Relaxed point defects in CsGeAlO4 (Pna21)

Each is one defect in a periodic cell, named by the atoms that it adds and removes. Nearby atoms may have rearranged, and its site needn't be the most stable one. Unless it was free, the lattice is the bulk crystal's, which may come from another functional.

One O vacancy (Al12Cs12Ge12O47), relaxed in r2SCAN:
83
Lattice="-9.3577 0 5.4867 9.3577 9.4751 0 0 18.9502 -5.4867" pbc="T T T"
Cs 0.002 16.01 -4.229
Ge 1.251 19.782 -4.165
O 4.582 22.733 -4.124
Al 2.834 22.828 -4.104
Ge 6.316 22.862 -4.101
O 2.122 21.287 -3.729
O 6.888 21.282 -3.656
O -1.999 18.601 -3.062
O 2.001 18.575 -3.051
O 7.122 18.541 -3.044
O 2.328 14.533 -2.884
O 2.278 24.008 -2.907
O 6.949 24.021 -2.95
Cs 0.008 12.375 -1.461
Cs 4.58 20.872 -1.453
O 0 8.471 -1.359
Ge -1.719 8.678 -1.421
Al 1.72 8.678 -1.412
Cs 4.757 11.385 -1.446
O -4.714 14.808 -1.375
Al -3.009 15.03 -1.376
Al 6.431 15.042 -1.352
Ge -1.714 18.116 -1.403
Al 1.648 18.088 -1.415
Cs 0.004 21.876 -1.363
Ge 2.934 24.475 -1.36
Al 1.691 27.562 -1.434
Ge 2.986 15.012 -1.342
O 4.71 14.996 -1.347
Cs -4.805 20.824 -1.317
O -0.044 17.699 -1.192
O -2.682 16.716 -1.061
O 2.572 26.126 -0.952
O 2.431 7.16 -0.935
O 2.5 16.631 -0.942
O 6.927 16.652 -0.916
O -2.259 9.91 -0.301
O 2.268 9.912 -0.279
O 7.452 9.928 -0.321
O 2.171 19.35 -0.296
O -7.382 19.356 -0.27
O -2.209 19.386 -0.305
O 2.263 4.441 -0.187
O 2.421 13.865 -0.15
O 7.077 13.923 -0.161
O -2.267 13.992 -0.161
O -2.374 23.352 -0.156
O 2.265 23.417 -0.131
Cs 0.018 6.582 1.201
Al -1.404 0.855 1.305
Cs -4.662 7.556 1.341
Al -1.712 10.329 1.315
Ge 1.733 10.309 1.338
Cs 0.069 16.054 1.336
Al -1.706 19.799 1.33
Ge 1.718 19.793 1.329
Ge -2.832 3.917 1.403
Cs 4.711 7.542 1.402
O 0.011 10.509 1.387
O 4.805 13.142 1.426
Al -6.382 13.431 1.391
Al 3.07 13.367 1.401
O -4.654 13.485 1.374
Ge -2.927 13.471 1.371
Cs -4.796 17.106 1.374
O 0.008 20.073 1.432
O -2.001 2.423 1.769
O -6.852 11.8 1.783
O -2.42 11.857 1.774
O 2.415 11.819 1.857
O -7.104 9.09 2.454
O -2.262 9.118 2.475
O 2.279 9.085 2.459
O 2.457 14.564 2.54
O -2.341 5.111 2.585
O -2.279 14.558 2.582
Cs 0.008 12.431 3.909
O 0.014 8.133 3.96
Ge -1.651 8.61 4.032
Ge -6.403 5.555 4.147
O -4.686 5.539 4.204
Al -2.97 5.567 4.156
O -2.515 7.204 4.585
